Relaxed structures: F-43m YNiSb(100) on P4/nmm TmOI(001)

4 cells of YNiSb(100) on 5 of TmOI(001), with [01-1] along [120]; the film is strained by −3.5% and −3.5% in the plane and +1.9% along its normal. The learned potential PET-MAD placed the film on the substrate, for up to three pairs of terminations. DFT then relaxed up to 6 Å on each side of the interface, with the rest of the substrate held and the rest of the film rigid, and the same atoms of each slab alone.

The interface (20 I, 28 Ni, 20 O, 28 Sb, 20 Tm and 28 Y atoms), relaxed in r2SCAN+rVV10:
144
Lattice="3.8527 7.7054 0 -7.7054 3.8527 0 0 0 53.76" pbc="T T F"
I -5.78 3.851 7.21
I -1.927 3.851 7.21
I 1.925 3.851 7.21
I -1.927 7.704 7.21
I 1.925 7.704 7.21
Tm 0.001 1.924 9.13
Tm -3.852 5.777 9.13
Tm 0.001 5.777 9.13
Tm -3.852 9.63 9.13
Tm 0.001 9.63 9.13
O -1.926 1.925 10.245
O -7.704 3.851 10.245
O -3.851 3.851 10.245
O 0.001 3.851 10.245
O -5.778 5.777 10.245
O -1.926 5.777 10.245
O 1.927 5.778 10.245
O -3.851 7.704 10.245
O 0.001 7.704 10.245
O -1.926 9.63 10.245
Tm -5.779 3.853 11.357
Tm -1.926 3.853 11.357
Tm 1.926 3.853 11.357
Tm -1.926 7.705 11.357
Tm 1.926 7.705 11.357
I -3.853 1.926 13.25
I 0 1.926 13.25
I -3.853 5.779 13.25
I 0 5.779 13.25
I -3.853 9.632 13.25
I -5.779 3.853 16.487
I -1.926 3.853 16.487
I 1.926 3.853 16.487
I -1.926 7.705 16.487
I 1.926 7.705 16.487
Tm -3.862 1.931 18.402
Tm -0.01 1.926 18.382
Tm -3.855 5.781 18.379
Tm 0.005 5.784 18.381
Tm -3.848 9.634 18.402
O -0.002 3.855 19.424
O -5.78 5.778 19.42
O -1.93 5.784 19.417
O -0.002 0.006 19.454
O -1.934 1.929 19.468
O -3.854 3.852 19.458
O 1.929 5.781 19.466
O -3.857 7.71 19.457
O -0.003 7.705 19.453
O -1.929 9.634 19.484
Tm 1.915 3.837 20.501
Tm -5.78 3.875 20.517
Tm -1.919 3.875 20.502
Tm -1.931 7.687 20.514
Tm 1.923 7.708 20.505
I 0.104 1.988 22.372
I -0.11 5.726 22.365
I -3.853 5.782 22.371
I 0.011 9.537 22.483
I -3.884 9.735 22.48
Ni -0.025 3.867 24.394
Ni -1.952 9.647 24.363
Sb -0.991 2.017 25.948
Sb -4.889 3.812 25.911
Y -2.06 4.887 25.867
Y -5.701 6.704 25.871
Sb -2.871 7.778 25.913
Y 0.071 8.629 25.866
Y -3.978 10.665 25.865
Sb 0.935 5.72 25.951
Ni -2.925 2.911 27.519
Ni -6.776 4.835 27.513
Ni -0.986 6.755 27.514
Ni -4.837 8.681 27.521
Y -0.988 1.955 29.129
Y -4.855 3.858 29.121
Sb -1.97 4.838 29.102
Y 0.931 5.783 29.13
Sb -5.793 6.752 29.103
Y -2.907 7.732 29.122
Sb -0.016 8.679 29.103
Sb -3.894 10.618 29.104
Ni -0.029 3.869 30.716
Ni -3.881 5.795 30.716
Ni 1.898 7.722 30.716
Ni -1.955 9.648 30.716
Sb -0.992 1.943 32.324
Sb -4.844 3.869 32.324
Y -1.955 4.832 32.324
Sb 0.935 5.795 32.324
Y -5.808 6.758 32.324
Sb -2.918 7.722 32.324
Y -0.028 8.685 32.324
Y -3.881 10.611 32.324
Ni -2.918 2.906 33.932
Ni -6.771 4.832 33.932
Ni -0.992 6.758 33.932
Ni -4.844 8.685 33.932
Y -0.992 1.943 35.54
Y -4.844 3.869 35.54
Sb -1.955 4.832 35.54
Y 0.935 5.795 35.54
Sb -5.808 6.758 35.54
Y -2.918 7.722 35.54
Sb -0.028 8.685 35.54
Sb -3.881 10.611 35.54
Ni -0.029 3.869 37.148
Ni -3.881 5.795 37.148
Ni 1.898 7.722 37.148
Ni -1.955 9.648 37.148
Sb -0.992 1.943 38.756
Sb -4.844 3.869 38.756
Y -1.955 4.832 38.756
Sb 0.935 5.795 38.756
Y -5.808 6.758 38.756
Sb -2.918 7.722 38.756
Y -0.028 8.685 38.756
Y -3.881 10.611 38.756
Ni -2.918 2.906 40.364
Ni -6.771 4.832 40.364
Ni -0.992 6.758 40.364
Ni -4.844 8.685 40.364
Y -0.993 1.948 41.952
Y -4.838 3.868 41.953
Sb -1.95 4.84 41.956
Y 0.941 5.795 41.953
Sb -5.807 6.754 41.957
Y -2.919 7.727 41.952
Sb -0.028 8.68 41.957
Sb -3.876 10.619 41.956
Ni -0.025 3.871 43.545
Ni -3.878 5.798 43.544
Ni 1.901 7.725 43.544
Ni -1.952 9.65 43.545
Sb -1.002 1.954 45.169
Sb -4.825 3.867 45.167
Y -1.914 4.907 45.16
Sb 0.954 5.793 45.167
Y -5.837 6.693 45.164
Sb -2.928 7.734 45.169
Y -0.058 8.619 45.164
Y -3.841 10.686 45.16
Ni -2.918 2.908 46.462
Ni -4.844 8.687 46.462

The strained slab of F-43m YNiSb(100) alone (28 Ni, 28 Sb and 28 Y atoms), relaxed in r2SCAN+rVV10:
84
Lattice="3.8527 7.7054 0 -7.7054 3.8527 0 0 0 35.84" pbc="T T F"
Ni -0.035 3.87 7.024
Ni -1.961 9.649 7.024
Sb -0.992 1.958 8.281
Sb -4.859 3.856 8.281
Y -2.044 4.875 8.284
Sb 0.92 5.782 8.281
Y -5.733 6.719 8.284
Sb -2.918 7.738 8.281
Y 0.046 8.646 8.284
Y -3.97 10.654 8.284
Ni -2.924 2.907 9.915
Ni -6.777 4.833 9.916
Ni -0.998 6.76 9.915
Ni -4.851 8.686 9.916
Y -0.993 1.954 11.5
Y -4.856 3.861 11.499
Sb -1.971 4.839 11.489
Y 0.923 5.787 11.499
Sb -5.804 6.755 11.489
Y -2.919 7.733 11.5
Sb -0.024 8.681 11.489
Sb -3.897 10.618 11.489
Ni -0.034 3.87 13.097
Ni -3.886 5.797 13.097
Ni 1.893 7.723 13.097
Ni -1.96 9.649 13.097
Sb -0.997 1.944 14.705
Sb -4.85 3.87 14.705
Y -1.96 4.833 14.705
Sb 0.929 5.797 14.705
Y -5.813 6.76 14.705
Sb -2.923 7.723 14.705
Y -0.034 8.686 14.705
Y -3.886 10.613 14.705
Ni -2.923 2.907 16.313
Ni -6.776 4.833 16.313
Ni -0.997 6.76 16.313
Ni -4.85 8.686 16.313
Y -0.997 1.944 17.921
Y -4.85 3.87 17.921
Sb -1.96 4.833 17.921
Y 0.929 5.797 17.921
Sb -5.813 6.76 17.921
Y -2.923 7.723 17.921
Sb -0.034 8.686 17.921
Sb -3.886 10.613 17.921
Ni -0.034 3.87 19.529
Ni -3.886 5.797 19.529
Ni 1.893 7.723 19.529
Ni -1.96 9.649 19.529
Sb -0.997 1.944 21.137
Sb -4.85 3.87 21.137
Y -1.96 4.833 21.137
Sb 0.929 5.797 21.137
Y -5.813 6.76 21.137
Sb -2.923 7.723 21.137
Y -0.034 8.686 21.137
Y -3.886 10.613 21.137
Ni -2.923 2.907 22.745
Ni -6.776 4.833 22.745
Ni -0.997 6.76 22.745
Ni -4.85 8.686 22.745
Y -0.998 1.949 24.333
Y -4.843 3.87 24.333
Sb -1.955 4.841 24.337
Y 0.936 5.796 24.333
Sb -5.813 6.755 24.337
Y -2.925 7.728 24.333
Sb -0.034 8.682 24.337
Sb -3.881 10.621 24.337
Ni -0.031 3.872 25.926
Ni -3.883 5.8 25.925
Ni 1.896 7.726 25.925
Ni -1.957 9.651 25.926
Sb -1.007 1.956 27.55
Sb -4.831 3.868 27.548
Y -1.919 4.908 27.54
Sb 0.949 5.795 27.548
Y -5.842 6.694 27.544
Sb -2.933 7.735 27.55
Y -0.063 8.621 27.544
Y -3.846 10.687 27.54
Ni -2.923 2.909 28.842
Ni -4.849 8.689 28.842
